Relaxed point defects in Sb3Li7Na2 (P-3m1)

Each is one defect in a periodic cell, named by the atoms that it adds and removes. Nearby atoms may have rearranged, and its site needn't be the most stable one. Unless it was free, the lattice is the bulk crystal's, which may come from another functional.

One Sb vacancy (Li28Na8Sb11, charge +3), relaxed in r2SCAN:
47
Lattice="9.505 0 0 4.7525 8.2316 0 0 0 11.6671" pbc="T T T"
Sb 4.756 0.006 0.073
Li 2.37 1.369 1.011
Li 7.137 1.37 0.993
Li 4.753 5.486 0.991
Li 9.506 5.485 1.015
Na 4.752 2.744 1.954
Na 9.504 2.744 2.027
Na 7.132 6.859 1.957
Na 11.873 6.861 1.959
Li 7.131 4.119 2.914
Li 11.872 4.117 2.935
Li 14.251 8.228 2.906
Li 4.747 0.003 2.981
Sb 4.755 5.482 3.907
Sb 2.322 1.39 4.017
Sb 7.168 1.396 3.996
Sb 9.502 5.456 3.994
Li 9.491 2.75 4.803
Li 4.741 2.7 4.862
Li 7.148 6.852 4.88
Li 11.871 6.861 4.868
Li 2.588 4.199 5.622
Li 6.911 4.183 5.591
Li 4.776 8.024 5.577
Li 9.52 8.218 5.645
Li 2.609 1.219 6.696
Li 6.906 1.237 6.679
Li 9.49 5.749 6.691
Li 4.756 5.495 6.795
Sb 4.751 2.744 7.724
Sb 7.127 6.859 7.74
Sb 11.875 6.857 7.731
Li 9.501 8.231 8.645
Li 6.899 4.258 8.738
Li 4.758 7.942 8.741
Li 2.603 4.245 8.761
Na 2.461 1.329 9.823
Na 7.06 1.333 9.795
Na 9.505 5.587 9.826
Na 4.757 5.483 9.883
Li 4.762 2.725 10.738
Li 7.149 6.873 10.742
Li 11.87 6.876 10.747
Li 9.522 2.752 10.994
Sb 9.507 0.025 11.611
Sb 7.164 4.093 11.595
Sb 11.856 4.098 11.607

One Sb vacancy (Li28Na8Sb11, charge -1), relaxed in r2SCAN:
47
Lattice="9.505 0 0 4.7525 8.2316 0 0 0 11.6671" pbc="T T T"
Sb 2.422 4.128 0.023
Sb 7.134 4.092 0.011
Sb 9.542 8.198 0.002
Li 2.42 1.387 0.987
Li 7.133 1.376 0.965
Li 4.769 5.476 1.028
Li 9.52 5.467 0.974
Na 4.761 2.724 1.927
Na 7.168 6.865 2
Na 11.92 6.894 1.953
Na 9.525 2.742 2.097
Li 7.083 4.087 2.944
Li 0.076 0.037 3.048
Li 4.781 0.027 2.991
Li 2.423 4.138 2.987
Sb 7.129 1.346 3.89
Sb 2.479 1.453 3.894
Sb 9.436 5.437 3.974
Sb 4.73 5.53 3.954
Li 4.844 2.73 4.865
Li 11.63 6.82 4.889
Li 6.88 7.084 4.999
Li 9.514 2.508 5.127
Li 13.779 7.977 5.639
Li 7.148 4.356 5.661
Li 2.608 4.106 5.787
Li 4.509 0.043 5.904
Li 2.046 1.227 6.655
Li 7.072 1.363 6.675
Li 4.852 5.549 6.789
Li 9.575 5.5 6.811
Sb 4.743 2.723 7.718
Sb 11.887 6.842 7.718
Sb 7.229 6.81 7.779
Li 0.032 0.011 8.295
Li 2.436 4.15 8.724
Li 7.165 4.158 8.664
Li 9.541 8.155 8.719
Na 2.396 1.328 9.695
Na 7.219 1.364 9.672
Na 9.56 5.45 9.739
Na 4.809 5.575 9.74
Li 4.789 2.739 10.674
Li 7.232 6.825 10.688
Li 11.887 6.852 10.667
Li 9.562 2.788 10.849
Sb 0.047 0.012 11.656

One interstitial Sb atom (Li28Na8Sb13, charge +1, atomic moments summing to 0.9 μB), loosely relaxed in r2SCAN:
49
Lattice="9.505 0 0 4.7525 8.2316 0 0 0 11.6671" pbc="T T T"
Sb 7.13 4.119 -0.001
Sb 11.881 4.118 -0.001
Sb 6.105 8.222 0.031
Li 9.503 5.416 0.918
Li 4.712 5.818 0.999
Li 6.694 1.649 1.223
Li 2.808 1.663 1.224
Na 9.513 2.654 1.893
Na 4.758 3.194 2.071
Na 11.635 6.796 2.132
Na 7.372 6.766 2.169
Li 4.765 8.221 2.902
Li 4.753 0.18 3.035
Li 7.217 4.124 3.073
Li 11.821 4.146 3.057
Sb 4.759 5.599 3.947
Sb 2.399 1.429 3.971
Sb 7.118 1.433 3.96
Sb 9.519 5.488 3.989
Li 9.511 2.74 4.908
Li 4.761 2.802 4.924
Li 11.89 6.878 4.942
Li 7.134 6.88 4.962
Li 4.753 0.004 5.833
Li 9.505 0.003 5.832
Li 7.128 4.118 5.834
Li 11.881 4.118 5.834
Li 2.368 1.358 6.724
Li 7.124 1.357 6.705
Li 9.496 5.436 6.741
Li 4.746 5.497 6.758
Sb 9.499 2.638 7.719
Sb 4.738 2.748 7.677
Sb 7.14 6.803 7.705
Sb 11.859 6.807 7.695
Li 2.437 4.09 8.61
Li 7.041 4.112 8.594
Li 9.504 8.057 8.631
Li 9.492 0.015 8.764
Na 2.623 1.44 9.535
Na 6.886 1.472 9.498
Na 9.501 5.043 9.595
Na 4.744 5.58 9.772
Li 7.562 6.587 10.443
Li 11.451 6.573 10.443
Li 9.546 2.419 10.666
Li 4.755 2.821 10.748
Sb 8.153 0.015 11.636
Sb 4.752 0.002 11.666

One interstitial Sb atom (Li28Na8Sb13, charge +3), loosely relaxed in r2SCAN:
49
Lattice="9.505 0 0 4.7525 8.2316 0 0 0 11.6671" pbc="T T T"
Li 9.836 5.109 0.216
Li 2.514 1.382 0.794
Li 4.801 5.382 0.828
Li 7.047 1.41 0.946
Na 8.469 6.169 1.632
Na 4.755 2.745 1.893
Na 11.818 6.944 1.941
Na 9.428 2.723 1.953
Sb 6.161 7.469 2.224
Li 11.78 4.203 2.871
Li 7.051 4.21 3.047
Li 4.634 0.084 3.109
Li 9.078 0.324 3.694
Sb 2.24 1.46 3.925
Sb 6.878 1.536 3.946
Sb 4.599 5.69 3.923
Sb 9.55 5.468 4.129
Li 4.715 2.882 4.9
Li 9.369 2.794 4.991
Li 7.203 6.856 4.966
Li 11.75 7.009 4.973
Li 4.743 0.17 5.921
Li 7.136 4.096 5.921
Li 11.595 4.274 5.993
Li 4.762 8.116 6.287
Li 7.116 1.396 6.735
Li 2.305 1.41 6.768
Li 4.725 5.472 6.779
Li 9.406 5.615 6.78
Sb 4.702 2.772 7.614
Sb 9.488 2.735 7.746
Sb 7.053 6.896 7.731
Sb 11.899 6.891 7.741
Li 4.759 0.032 8.626
Li 7.1 4.085 8.646
Li 11.877 4.122 8.689
Li 0.026 0.004 8.759
Na 9.401 5.554 9.405
Na 2.45 1.372 9.602
Na 7.105 1.374 9.624
Na 4.777 5.464 9.618
Li 4.835 2.727 10.594
Li 9.559 2.724 10.579
Li 11.85 6.782 10.603
Li 7.123 6.872 10.735
Sb 4.817 0.007 11.545
Sb 9.403 0.028 11.639
Sb 2.55 4.02 11.598
Sb 7.203 4.054 11.583

One interstitial Sb atom (Li28Na8Sb13, charge -1), loosely relaxed in r2SCAN:
49
Lattice="9.505 0 0 4.7525 8.2316 0 0 0 11.6671" pbc="T T T"
Sb 7.057 4.047 0.022
Li 2.264 1.293 0.599
Li 6.997 1.275 0.928
Li 4.624 5.395 0.913
Li 9.387 5.397 0.886
Na 9.293 2.771 1.835
Na 7.052 6.639 1.84
Na 11.576 6.655 1.887
Na 4.581 2.632 2.096
Li 13.81 7.971 2.528
Sb 1.683 0.97 3.041
Li 7.075 4.066 3.015
Li 4.527 0.025 3.166
Li 2.32 3.89 3.226
Sb 4.68 5.508 3.837
Sb 7.12 1.269 3.865
Sb 9.43 5.414 3.912
Li 11.794 6.739 4.794
Li 9.804 2.664 4.9
Li 7.255 7.13 4.934
Li 5.384 3.113 5.04
Sb 3.253 1.839 5.084
Li 14.132 8.147 5.082
Li 5.175 0.197 5.91
Li 2.572 4.246 6.043
Li 7.601 4.329 5.957
Li 7.334 1.442 6.715
Li 4.872 5.58 6.682
Li 9.629 5.623 6.728
Li 2.073 1.143 7.121
Sb 11.891 6.856 7.625
Sb 9.482 2.823 7.758
Sb 7.151 6.737 7.793
Sb 4.862 2.787 7.86
Li 14.19 8.18 8.529
Li 9.485 8.204 8.635
Li 2.379 4.099 8.698
Li 7.12 4.075 8.771
Na 7.084 1.332 9.663
Na 2.391 1.356 9.683
Na 4.727 5.449 9.651
Na 9.476 5.457 9.666
Li 9.44 2.696 10.622
Li 7.062 6.797 10.638
Li 11.828 6.818 10.562
Li 4.749 2.725 10.738
Sb 14.125 8.142 11.436
Sb 11.808 4.084 11.573
Sb 9.444 8.153 11.594

One interstitial Sb atom (Li28Na8Sb13, charge -3), loosely relaxed in r2SCAN:
49
Lattice="9.505 0 0 4.7525 8.2316 0 0 0 11.6671" pbc="T T T"
Sb 7.06 4.048 0.087
Li 2.299 1.306 0.442
Li 6.979 1.281 0.89
Li 4.634 5.379 0.873
Li 9.421 5.421 0.86
Na 9.337 2.817 1.885
Na 7.137 6.64 1.9
Na 4.562 2.605 2.05
Na 11.587 6.652 1.974
Li 13.947 8.03 2.277
Sb 1.871 1.049 2.999
Li 7.069 4.054 3.106
Li 4.574 0.058 3.448
Li 2.364 3.851 3.439
Sb 4.643 5.494 3.721
Sb 7.12 1.28 3.818
Sb 9.424 5.381 3.9
Li 4.717 8.122 4.555
Li 11.827 6.782 4.889
Li 9.726 2.59 4.98
Li 5.252 3.177 5.052
Li 7.211 7.056 5.057
Sb 3.177 1.732 5.369
Li 5.473 0.618 6.142
Li 2.642 4.201 6.266
Li 7.338 4.13 6.387
Li 8.033 0.98 6.481
Li 4.811 6.175 6.483
Li 9.525 5.625 6.704
Li 1.331 0.716 6.758
Sb 11.793 6.827 7.699
Sb 4.88 2.89 7.843
Sb 9.45 2.884 7.842
Sb 7.141 6.678 7.904
Li 14.144 8.105 8.546
Li 9.419 8.131 8.658
Li 11.812 4.137 8.774
Li 7.134 4.108 8.968
Na 2.42 1.401 9.289
Na 7.076 1.331 9.506
Na 4.707 5.46 9.572
Na 9.475 5.47 9.674
Li 9.465 2.703 10.625
Li 7.092 6.849 10.646
Li 11.795 6.827 10.582
Li 4.737 2.707 10.701
Sb 14.132 8.156 11.341
Sb 11.82 4.099 11.559
Sb 9.465 8.166 11.558

One interstitial Sb atom (Li28Na8Sb13, charge +2, atomic moments summing to 0.5 μB), loosely relaxed in r2SCAN:
49
Lattice="9.505 0 0 4.7525 8.2316 0 0 0 11.6671" pbc="T T T"
Li 2.526 1.353 0.816
Li 7.014 1.43 0.845
Li 9.916 5.225 0.78
Li 4.83 5.402 0.828
Na 8.009 6.326 1.556
Na 4.73 2.783 1.915
Na 9.395 2.607 1.974
Na 11.941 7.06 1.996
Sb 5.791 7.716 2.267
Li 11.8 4.208 2.869
Li 4.637 0.072 3.008
Li 7.061 4.172 3.02
Sb 6.89 1.515 3.901
Sb 4.591 5.521 3.948
Sb 2.337 1.597 3.977
Sb 9.518 5.51 3.955
Li 9.143 0.382 4.127
Li 7.176 6.89 4.841
Li 4.749 2.8 4.949
Li 9.417 2.898 4.961
Li 11.755 6.935 4.956
Li 11.722 4.205 5.798
Li 4.732 0.107 5.869
Li 7.111 4.148 5.872
Li 4.819 8.048 6.472
Li 2.347 1.416 6.749
Li 7.137 1.381 6.678
Li 9.482 5.54 6.737
Li 4.717 5.409 6.756
Sb 4.754 2.723 7.657
Sb 9.512 2.71 7.701
Sb 7.114 6.855 7.668
Sb 11.915 6.866 7.713
Li 2.378 4.107 8.606
Li 7.149 4.081 8.629
Li 9.527 8.209 8.628
Li 4.811 8.215 8.783
Na 2.455 1.399 9.603
Na 7.101 1.374 9.582
Na 4.766 5.412 9.603
Na 9.474 5.492 9.614
Li 4.827 2.709 10.622
Li 9.55 2.788 10.61
Li 11.843 6.792 10.611
Li 7.1 6.874 10.592
Sb 9.378 0.043 11.445
Sb 2.512 4.031 11.566
Sb 7.179 4.057 11.551
Sb 9.556 8.215 11.558

One interstitial Sb atom (Li28Na8Sb13, charge -2, atomic moments summing to 0.3 μB), loosely relaxed in r2SCAN:
49
Lattice="9.505 0 0 4.7525 8.2316 0 0 0 11.6671" pbc="T T T"
Sb 7.055 4.048 0.073
Li 2.283 1.298 0.468
Li 6.997 1.283 0.875
Li 4.634 5.389 0.889
Li 9.415 5.406 0.856
Na 9.336 2.797 1.856
Na 7.131 6.638 1.885
Na 11.568 6.671 1.938
Na 4.559 2.592 2.039
Li 13.92 8.019 2.326
Sb 1.839 1.034 3.029
Li 7.074 4.056 3.07
Li 4.561 0.051 3.429
Li 2.35 3.856 3.382
Sb 4.639 5.495 3.749
Sb 7.125 1.26 3.825
Sb 9.428 5.374 3.9
Li 4.69 8.09 4.641
Li 9.709 2.647 4.928
Li 11.776 6.742 4.851
Li 5.267 3.142 5.019
Li 7.277 7.045 5.037
Sb 3.184 1.737 5.373
Li 5.448 0.547 6.087
Li 2.556 4.204 6.202
Li 7.364 4.156 6.356
Li 7.92 1.091 6.544
Li 4.815 5.921 6.573
Li 9.534 5.663 6.694
Li 1.329 0.755 6.772
Sb 11.838 6.852 7.672
Sb 4.932 2.902 7.814
Sb 9.48 2.907 7.837
Sb 7.128 6.706 7.891
Li 14.156 8.098 8.632
Li 9.45 8.179 8.627
Li 11.86 4.156 8.752
Li 7.153 4.116 8.961
Na 2.431 1.412 9.314
Na 7.086 1.348 9.542
Na 4.726 5.447 9.634
Na 9.494 5.498 9.674
Li 9.47 2.712 10.632
Li 11.815 6.841 10.585
Li 4.746 2.712 10.697
Li 7.078 6.846 10.663
Sb 14.131 8.166 11.387
Sb 11.827 4.1 11.553
Sb 9.46 8.175 11.553

Sb in place of one Na atom (Li28Na7Sb13, charge +2), relaxed in r2SCAN:
48
Lattice="9.505 0 0 4.7525 8.2316 0 0 0 11.6671" pbc="T T T"
Sb 4.731 0.035 0.011
Sb 11.85 4.158 0.024
Sb 4.748 8.177 0.021
Li 9.492 5.565 0.917
Li 2.343 1.367 0.986
Li 7.152 1.358 0.966
Li 4.754 5.481 1.061
Na 4.757 2.736 1.949
Sb 9.521 2.864 2.03
Na 7.124 6.866 1.952
Na 11.89 6.87 1.954
Li 4.761 0.018 2.941
Li 0.016 0.015 2.974
Li 7.097 4.135 3.02
Li 2.459 4.16 3.047
Sb 7.167 1.337 3.929
Sb 9.524 5.474 3.851
Sb 2.382 1.407 3.968
Sb 4.789 5.48 3.953
Li 4.797 2.776 4.915
Li 7.106 6.841 4.913
Li 11.932 6.797 4.912
Li 9.512 2.736 4.969
Li 4.742 8.205 5.841
Li 2.455 4.054 5.912
Li 7.078 4.148 5.891
Li 4.748 0.037 6.088
Li 9.52 5.438 6.736
Li 2.332 1.372 6.801
Li 7.166 1.401 6.768
Li 4.749 5.502 6.759
Sb 4.743 2.746 7.727
Sb 9.503 2.743 7.744
Sb 7.146 6.858 7.709
Sb 11.863 6.865 7.714
Li 9.497 0.005 8.638
Li 7.137 4.11 8.631
Li 11.856 4.097 8.656
Li 4.744 0.001 8.753
Na 2.356 1.362 9.698
Na 7.118 1.385 9.672
Na 4.747 5.505 9.653
Na 9.503 5.488 9.654
Li 4.724 2.697 10.673
Li 9.493 2.731 10.698
Li 7.165 6.892 10.679
Li 11.829 6.921 10.689
Sb 7.127 4.108 11.643

Sb in place of one Na atom (Li28Na7Sb13, charge -2), loosely relaxed in r2SCAN:
48
Lattice="9.505 0 0 4.7525 8.2316 0 0 0 11.6671" pbc="T T T"
Li 9.527 2.475 0.041
Li 4.728 5.431 0.853
Li 2.271 1.39 1.138
Li 7.264 1.391 1.113
Li 9.512 4.526 1.509
Na 11.596 6.701 1.75
Na 7.284 6.685 1.802
Na 4.787 2.802 1.893
Li 4.605 7.818 2.387
Li 9.472 8.208 2.761
Sb 9.575 1.981 2.947
Li 7.373 3.935 3.04
Li 11.77 4.015 3.001
Sb 6.672 1.393 3.917
Sb 4.778 5.647 3.906
Sb 2.895 1.51 3.999
Sb 9.506 5.753 4.078
Li 11.871 6.975 4.856
Li 7.111 7.052 4.864
Li 4.818 3.067 4.989
Li 9.423 0.498 5.069
Li 9.634 3.289 5.082
Li 4.759 0.03 5.685
Li 2.542 4.365 5.917
Li 7.107 4.396 5.921
Li 2.401 1.439 6.732
Li 7.086 1.438 6.706
Li 4.77 5.814 6.667
Li 9.525 5.596 6.847
Sb 4.745 2.847 7.75
Sb 9.49 2.754 7.661
Sb 7.166 6.87 7.69
Sb 11.852 6.875 7.679
Li 4.732 8.191 8.407
Li 7.145 4.128 8.671
Li 11.837 4.119 8.667
Li 9.49 8.219 8.667
Na 4.734 5.437 9.586
Na 7.258 1.415 9.738
Na 2.217 1.397 9.758
Na 9.494 5.279 9.978
Li 11.849 6.838 10.531
Li 4.751 2.698 10.642
Li 7.133 6.824 10.558
Sb 4.722 7.974 11.351
Sb 2.395 4.082 11.621
Sb 7.097 4.079 11.609
Sb 9.454 8.215 11.556

Sb in place of one Na atom (Li28Na7Sb13, charge -4), loosely relaxed in r2SCAN:
48
Lattice="9.505 0 0 4.7525 8.2316 0 0 0 11.6671" pbc="T T T"
Li 4.708 5.458 0.785
Li 2.115 1.519 1.134
Li 9.505 5.188 1.077
Li 7.52 1.612 1.192
Na 4.754 2.707 1.899
Na 7.094 6.83 1.938
Na 11.879 6.861 1.903
Sb 9.606 2.808 2.135
Li 9.527 0.319 2.92
Li 7.385 3.95 2.901
Li 11.717 3.979 3.074
Li 9.506 8.192 3.055
Sb 4.774 5.531 3.886
Sb 6.921 1.31 4.084
Sb 2.595 1.2 4.159
Sb 9.536 5.697 4.225
Li 9.608 2.725 4.718
Li 11.829 6.93 4.949
Li 4.698 2.764 4.952
Li 7.205 6.845 4.987
Li 0.045 0.021 5.685
Li 4.74 0.084 5.702
Li 7.35 4.049 5.707
Li 11.719 4.243 5.88
Li 4.791 5.446 6.659
Li 7.083 1.335 6.764
Li 2.413 1.365 6.799
Li 9.48 5.662 6.858
Sb 4.743 2.711 7.717
Sb 9.489 2.756 7.666
Sb 11.907 6.844 7.709
Sb 7.093 6.848 7.752
Li 2.412 4.095 8.625
Li 7.068 4.089 8.623
Li 14.227 8.188 8.605
Li 9.479 8.199 8.666
Na 4.737 5.47 9.571
Na 2.277 1.374 9.805
Na 7.165 1.38 9.819
Na 9.478 5.363 9.789
Li 4.722 2.771 10.571
Li 7.061 6.81 10.626
Li 11.918 6.822 10.575
Li 9.499 2.738 11.189
Sb 2.51 4.179 11.39
Sb 4.712 8.054 11.439
Sb 6.924 4.158 11.455
Sb 9.451 8.151 11.632

Sb in place of one Na atom (Li28Na7Sb13, charge -1, atomic moments summing to 0.4 μB), loosely relaxed in r2SCAN:
48
Lattice="9.505 0 0 4.7525 8.2316 0 0 0 11.6671" pbc="T T T"
Li 4.707 5.438 0.863
Li 2.217 1.357 1.032
Li 7.191 1.352 0.961
Li 9.484 4.661 1.404
Na 7.243 6.713 1.828
Na 11.545 6.75 1.784
Na 4.755 2.783 1.941
Li 4.543 7.845 2.413
Sb 9.516 2.122 2.735
Li 4.665 0.05 2.897
Li 7.347 4.016 3.044
Li 11.801 4.145 3.033
Sb 6.911 1.321 3.901
Sb 4.81 5.6 3.892
Sb 2.651 1.557 4.071
Sb 9.501 5.782 4.08
Li 11.909 6.894 4.89
Li 7.12 7.018 4.901
Li 4.888 2.959 4.972
Li 9.729 3.258 5.045
Li 9.515 0.465 5.086
Li 7.195 4.397 5.941
Li 9.525 8.195 5.86
Li 2.635 4.256 5.963
Li 7.149 1.417 6.717
Li 4.799 5.777 6.682
Li 2.37 1.417 6.803
Li 9.565 5.552 6.852
Sb 4.754 2.807 7.737
Sb 9.489 2.759 7.678
Sb 7.186 6.863 7.714
Sb 11.849 6.864 7.697
Li 4.739 8.184 8.424
Li 7.147 4.122 8.681
Li 11.824 4.112 8.691
Li 9.492 8.21 8.712
Na 4.729 5.433 9.591
Na 2.265 1.37 9.726
Na 7.21 1.388 9.669
Na 9.477 5.352 9.929
Li 7.109 6.822 10.582
Li 11.85 6.832 10.565
Li 4.739 2.703 10.667
Li 9.493 2.56 11.35
Sb 4.707 7.984 11.357
Sb 4.678 0.021 11.618
Sb 7.072 4.063 11.622
Sb 2.378 4.081 11.651

Sb in place of one Na atom (Li28Na7Sb13, charge -3, atomic moments summing to 0.5 μB), loosely relaxed in r2SCAN:
48
Lattice="9.505 0 0 4.7525 8.2316 0 0 0 11.6671" pbc="T T T"
Li 4.73 5.46 0.832
Li 2.129 1.439 1.066
Li 7.404 1.487 1.067
Li 9.481 5.171 1.122
Na 4.759 2.721 1.933
Na 7.126 6.856 1.924
Na 11.882 6.859 1.907
Sb 9.528 2.72 2.128
Li 9.548 0.233 2.921
Li 7.355 4.057 2.926
Li 11.716 4.044 3.018
Li 9.533 8.228 3.039
Sb 4.774 5.56 3.895
Sb 6.992 1.359 4.039
Sb 2.621 1.296 4.089
Sb 9.54 5.72 4.192
Li 9.616 2.754 4.727
Li 11.855 6.932 4.937
Li 4.741 2.792 4.96
Li 7.182 6.886 4.951
Li 0.041 0.034 5.718
Li 4.751 0.073 5.732
Li 7.353 4.091 5.728
Li 11.73 4.247 5.875
Li 4.783 5.461 6.676
Li 2.407 1.386 6.773
Li 7.09 1.36 6.765
Li 9.478 5.64 6.853
Sb 4.736 2.712 7.745
Sb 9.493 2.751 7.666
Sb 11.881 6.832 7.721
Sb 7.098 6.859 7.73
Li 7.083 4.096 8.619
Li 4.721 8.167 8.603
Li 2.383 4.083 8.669
Li 9.477 8.191 8.677
Na 4.737 5.447 9.592
Na 2.277 1.362 9.765
Na 7.168 1.369 9.76
Na 9.476 5.366 9.817
Li 4.733 2.735 10.626
Li 7.071 6.817 10.619
Li 11.903 6.808 10.608
Li 9.476 2.698 11.165
Sb 4.716 8.026 11.415
Sb 2.477 4.125 11.535
Sb 6.94 4.154 11.483
Sb 9.479 8.169 11.644

Sb in place of one Li atom (Li27Na8Sb13, charge -2), loosely relaxed in r2SCAN:
48
Lattice="9.505 0 0 4.7525 8.2316 0 0 0 11.6671" pbc="T T T"
Sb 0.08 0.056 0.004
Sb 7.185 4.132 0.063
Sb 2.458 4.203 0.071
Li 2.482 1.319 0.988
Li 9.654 5.539 1.017
Li 4.739 5.585 1.003
Li 7.117 1.501 1.205
Na 4.64 2.936 1.946
Na 7.2 6.587 1.93
Na 9.777 2.874 1.99
Na 11.991 7.124 2.175
Li 9.305 8.033 2.751
Li 5.2 8.103 2.808
Li 7.176 3.875 3.147
Li 11.998 4.335 3.129
Sb 2.615 1.419 3.931
Sb 4.813 5.594 3.912
Sb 9.531 5.559 3.946
Sb 6.048 1.398 3.962
Sb 8.902 1.499 4.365
Li 7.18 6.78 4.907
Li 11.786 7.022 4.992
Li 4.476 3.103 5.141
Li 10.479 3.364 5.289
Li 4.484 0.202 5.739
Li 7.887 3.753 5.724
Li 4.79 7.702 5.899
Li 7.193 1.299 6.638
Li 2.203 1.422 6.724
Li 4.86 5.308 6.755
Li 9.663 5.694 6.804
Sb 7.17 6.972 7.738
Sb 12.028 6.968 7.823
Sb 4.839 2.781 7.891
Sb 9.57 2.978 7.971
Li 2.462 4.207 8.399
Li 4.832 0.059 8.648
Li 7.184 4.195 8.644
Li 9.569 0.14 8.684
Na 2.454 1.521 9.685
Na 7.207 1.473 9.723
Na 4.781 5.535 9.712
Na 9.629 5.559 9.751
Li 4.827 2.801 10.726
Li 7.183 6.936 10.65
Li 9.581 2.864 10.77
Li 11.967 6.952 10.76
Sb 9.545 8.229 11.599

Sb in place of one Li atom (Li27Na8Sb13, charge -1, atomic moments summing to 0.4 μB), loosely relaxed in r2SCAN:
48
Lattice="9.505 0 0 4.7525 8.2316 0 0 0 11.6671" pbc="T T T"
Sb 2.419 4.185 0.049
Sb 7.139 4.18 0.042
Sb 9.531 0.092 0.06
Li 2.418 1.42 0.982
Li 7.094 1.47 1.013
Li 9.576 5.505 1
Li 4.757 5.568 0.993
Na 4.716 2.865 1.905
Na 7.196 6.807 1.899
Na 11.937 6.991 2.01
Na 9.563 2.839 2.173
Li 9.46 8.108 2.79
Li 5.008 8.127 2.901
Li 7.035 4.156 3.016
Li 2.496 4.273 2.999
Sb 2.742 1.446 3.884
Sb 6.526 1.458 3.915
Sb 4.762 5.617 3.903
Sb 9.512 5.585 3.917
Sb 9.276 1.506 4.848
Li 7.145 6.865 4.919
Li 4.634 3.051 5.042
Li 11.826 6.894 4.959
Li 10.811 3.631 5.403
Li 4.655 0.229 5.595
Li 7.893 3.807 5.619
Li 4.733 7.496 6.108
Li 2.259 1.336 6.715
Li 7.128 1.285 6.741
Li 4.831 5.167 6.748
Li 9.562 5.739 6.821
Sb 4.793 2.7 7.838
Sb 7.104 6.925 7.768
Sb 11.977 6.918 7.806
Sb 9.533 2.957 7.94
Li 2.434 4.176 8.454
Li 4.774 0.017 8.625
Li 7.128 4.18 8.613
Li 9.529 0.14 8.714
Na 2.42 1.495 9.703
Na 7.152 1.459 9.715
Na 4.756 5.533 9.703
Na 9.573 5.541 9.759
Li 4.786 2.797 10.692
Li 7.146 6.932 10.651
Li 11.926 6.932 10.715
Li 9.539 2.844 10.842
Sb 4.772 0.016 11.619

Na in place of one Sb atom (Li28Na9Sb11, charge -1, atomic moments summing to 0.2 μB), relaxed in r2SCAN:
48
Lattice="9.505 0 0 4.7525 8.2316 0 0 0 11.6671" pbc="T T T"
Li 9.493 5.439 0.941
Li 4.802 5.362 0.982
Li 2.457 1.453 1.15
Li 7.108 1.501 1.062
Na 11.902 6.853 1.946
Na 9.534 2.752 1.975
Na 7.137 6.826 1.968
Na 4.778 2.744 2.065
Li 2.383 4.099 3.006
Li 7.17 4.077 2.986
Li 9.521 8.206 3.035
Li 0.041 0.045 3.123
Sb 9.515 5.435 3.865
Sb 2.425 1.373 4.009
Sb 7.089 1.351 3.985
Sb 4.773 5.443 3.97
Li 9.502 2.74 4.892
Li 11.85 6.847 4.895
Li 7.168 6.853 4.904
Li 4.742 2.713 5.017
Li 0.01 -0.001 5.832
Li 4.754 0 5.83
Li 7.123 4.112 5.831
Li 11.876 4.117 5.834
Li 9.509 5.52 6.647
Li 2.411 1.388 6.771
Li 7.093 1.375 6.759
Li 4.751 5.492 6.771
Sb 9.486 2.791 7.694
Sb 7.165 6.886 7.678
Sb 11.827 6.857 7.657
Sb 4.742 2.797 7.799
Li 14.211 8.191 8.541
Li 4.735 0.027 8.627
Li 11.874 4.132 8.66
Li 7.088 4.156 8.677
Na 9.478 5.491 9.596
Na 2.354 1.379 9.721
Na 7.117 1.408 9.698
Na 4.722 5.485 9.684
Li 11.799 6.779 10.516
Li 7.148 6.733 10.602
Li 4.762 2.796 10.721
Li 9.453 2.872 10.678
Sb 4.752 0.003 11.665
Na 9.503 0.001 11.665
Sb 2.376 4.115 11.665
Sb 7.128 4.117 11.662

Li in place of one Sb atom (Li29Na8Sb11, charge -2), relaxed in r2SCAN:
48
Lattice="9.505 0 0 4.7525 8.2316 0 0 0 11.6671" pbc="T T T"
Li 9.483 5.439 0.946
Li 7.196 1.444 0.992
Li 4.808 5.488 0.959
Li 2.375 1.403 1.13
Na 9.519 2.708 1.912
Na 7.084 6.835 1.929
Na 11.943 6.851 1.889
Na 4.781 2.76 1.996
Li 2.375 4.097 2.979
Li 7.163 4.078 2.961
Li 4.788 8.225 3.03
Li 9.518 8.215 2.989
Sb 9.506 5.456 3.845
Sb 2.415 1.38 4
Sb 7.079 1.357 3.97
Sb 4.765 5.42 4.004
Li 9.49 2.741 4.858
Li 11.862 6.85 4.878
Li 7.146 6.852 4.891
Li 4.73 2.717 5.008
Li 4.752 0.002 5.814
Li 7.115 4.113 5.82
Li 11.867 4.125 5.82
Li 4.761 8.225 5.836
Li 9.503 5.52 6.643
Li 2.391 1.393 6.77
Li 7.107 1.38 6.755
Li 4.747 5.489 6.791
Sb 9.479 2.819 7.648
Sb 11.819 6.853 7.646
Sb 7.155 6.881 7.674
Sb 4.738 2.783 7.806
Li 4.717 0.024 8.645
Li 9.442 0.01 8.631
Li 11.862 4.137 8.665
Li 7.088 4.16 8.682
Na 7.144 1.408 9.72
Na 4.723 5.516 9.728
Na 9.464 5.488 9.666
Na 2.293 1.385 9.763
Li 11.889 6.842 10.519
Li 4.752 2.795 10.71
Li 9.425 2.751 10.675
Li 7.035 6.792 10.653
Sb 4.747 0.001 11.654
Li 9.493 0.003 11.657
Sb 7.121 4.118 11.656
Sb 11.871 4.118 11.653
